Relaxed surfaces of Ti4N3 (Pm-3m)

Miller indices refer to the conventional cell with roughly a = 4.2 Å. A slab's termination, or an adsorbate's site, needn't be the most stable one. Unless it was free, the lattice is the bulk crystal's, which may come from another functional.

A (100) slab (9 N and 12 Ti atoms), relaxed in r2SCAN with the first 7 atoms held:
21
Lattice="4.216 0 0 0 4.216 0 0 0 25.24" pbc="T T F"
Ti 0 0 11.566
N 2.108 0 11.566
N 0 2.108 11.566
Ti 2.108 2.108 11.566
N 0 0 13.674
Ti 2.108 0 13.674
Ti 0 2.108 13.674
N 2.108 0 7.267
N 0 2.108 7.267
Ti 2.108 2.108 7.384
Ti 0 0 7.48
N 0 0 9.459
Ti 2.108 0 9.466
Ti 0 2.108 9.466
Ti 0 0 15.76
N 2.108 0 15.756
N 0 2.108 15.756
Ti 2.108 2.108 15.755
Ti 2.108 0 17.743
Ti 0 2.108 17.743
N 0 0 18.014

A (100) slab with Cl added as an adsorbate (1 Cl, 36 N and 48 Ti atoms), relaxed in r2SCAN with the first 44 atoms held:
85
Lattice="8.432 0 0 0 8.432 0 0 0 25.24" pbc="T T F"
N 2.108 0 6.017
N 6.324 0 6.017
N 0 2.108 6.017
N 4.216 2.108 6.017
N 2.108 4.216 6.017
N 6.324 4.216 6.017
N 0 6.324 6.017
N 4.216 6.324 6.017
Ti 2.108 2.108 6.134
Ti 6.324 2.108 6.134
Ti 2.108 6.324 6.134
Ti 6.324 6.324 6.134
Ti 0 0 6.23
Ti 4.216 0 6.23
Ti 0 4.216 6.23
Ti 4.216 4.216 6.23
N 0 0 8.209
Ti 2.108 0 8.216
N 4.216 0 8.209
Ti 6.324 0 8.216
Ti 0 2.108 8.216
Ti 4.216 2.108 8.216
N 0 4.216 8.209
Ti 2.108 4.216 8.216
N 4.216 4.216 8.209
Ti 6.324 4.216 8.216
Ti 0 6.324 8.216
Ti 4.216 6.324 8.216
Ti 0 0 10.316
N 2.108 0 10.316
Ti 4.216 0 10.316
N 6.324 0 10.316
N 0 2.108 10.316
Ti 2.108 2.108 10.316
N 4.216 2.108 10.316
Ti 6.324 2.108 10.316
Ti 0 4.216 10.316
N 2.108 4.216 10.316
Ti 4.216 4.216 10.316
N 6.324 4.216 10.316
N 0 6.324 10.316
Ti 2.108 6.324 10.316
N 4.216 6.324 10.316
Ti 6.324 6.324 10.316
N 0 0 12.391
N 4.216 0 12.391
N 0 4.216 12.391
N 4.216 4.216 12.391
Ti 2.108 0.002 12.457
Ti 6.324 0.003 12.455
Ti 0.002 2.108 12.457
Ti 4.214 2.108 12.457
Ti 2.108 4.214 12.457
Ti 6.324 4.213 12.455
Ti 0.003 6.324 12.455
Ti 4.213 6.324 12.455
Ti 0.007 0.007 14.512
N 2.108 0.005 14.53
Ti 4.209 0.007 14.512
N 6.324 0.003 14.526
N 0.005 2.108 14.53
Ti 2.108 2.108 14.498
N 4.211 2.108 14.53
Ti 6.324 2.108 14.498
Ti 0.007 4.209 14.512
N 2.108 4.211 14.53
Ti 4.209 4.209 14.512
N 6.324 4.213 14.526
N 0.003 6.324 14.526
Ti 2.108 6.324 14.498
N 4.213 6.324 14.526
Ti 6.324 6.324 14.488
Ti 6.324 0.021 16.492
Ti 2.108 0.056 16.517
Ti 0.056 2.108 16.517
Ti 4.16 2.108 16.517
Ti 2.108 4.16 16.517
Ti 6.324 4.195 16.492
Ti 0.021 6.324 16.492
Ti 4.195 6.324 16.492
N 4.244 4.244 16.753
N 8.405 4.243 16.753
N 4.243 8.405 16.753
N 8.405 8.405 16.753
Cl 2.108 2.108 18.21

A (100) slab with OH added as an adsorbate (1 H, 36 N, 1 O and 48 Ti atoms, net moment 0.6 μB), relaxed in r2SCAN with the first 44 atoms held:
86
Lattice="8.432 0 0 0 8.432 0 0 0 25.24" pbc="T T F"
N 2.108 0 6.017
N 6.324 0 6.017
N 0 2.108 6.017
N 4.216 2.108 6.017
N 2.108 4.216 6.017
N 6.324 4.216 6.017
N 0 6.324 6.017
N 4.216 6.324 6.017
Ti 2.108 2.108 6.134
Ti 6.324 2.108 6.134
Ti 2.108 6.324 6.134
Ti 6.324 6.324 6.134
Ti 0 0 6.23
Ti 4.216 0 6.23
Ti 0 4.216 6.23
Ti 4.216 4.216 6.23
N 0 0 8.209
Ti 2.108 0 8.216
N 4.216 0 8.209
Ti 6.324 0 8.216
Ti 0 2.108 8.216
Ti 4.216 2.108 8.216
N 0 4.216 8.209
Ti 2.108 4.216 8.216
N 4.216 4.216 8.209
Ti 6.324 4.216 8.216
Ti 0 6.324 8.216
Ti 4.216 6.324 8.216
Ti 0 0 10.316
N 2.108 0 10.316
Ti 4.216 0 10.316
N 6.324 0 10.316
N 0 2.108 10.316
Ti 2.108 2.108 10.316
N 4.216 2.108 10.316
Ti 6.324 2.108 10.316
Ti 0 4.216 10.316
N 2.108 4.216 10.316
Ti 4.216 4.216 10.316
N 6.324 4.216 10.316
N 0 6.324 10.316
Ti 2.108 6.324 10.316
N 4.216 6.324 10.316
Ti 6.324 6.324 10.316
N 4.218 4.218 12.39
N 8.43 4.218 12.39
N 4.218 8.43 12.39
N 8.43 8.43 12.39
Ti 6.324 0 12.458
Ti 4.227 2.108 12.451
Ti 8.421 2.108 12.451
Ti 2.108 4.227 12.451
Ti 6.324 4.216 12.458
Ti 0 6.324 12.458
Ti 4.216 6.324 12.458
Ti 2.108 8.421 12.451
Ti 2.108 2.108 14.433
N 2.108 0.007 14.519
N 6.324 0.005 14.539
N 0.007 2.108 14.519
N 4.209 2.108 14.519
Ti 6.324 2.108 14.509
N 2.108 4.208 14.519
Ti 4.219 4.219 14.511
N 6.324 4.211 14.539
Ti 8.429 4.219 14.511
N 0.005 6.324 14.539
Ti 2.108 6.324 14.509
N 4.211 6.324 14.539
Ti 6.324 6.324 14.503
Ti 4.219 8.429 14.511
Ti 8.429 8.429 14.511
Ti 6.324 0.043 16.508
Ti 2.108 0.116 16.503
Ti 0.116 2.108 16.503
Ti 4.1 2.108 16.503
Ti 2.108 4.1 16.503
Ti 6.324 4.173 16.508
Ti 0.043 6.324 16.508
Ti 4.173 6.324 16.508
N 4.226 4.226 16.767
N 8.422 4.226 16.767
N 4.226 8.422 16.767
N 8.422 8.422 16.767
O 2.108 2.108 17.63
H 2.108 2.108 18.601
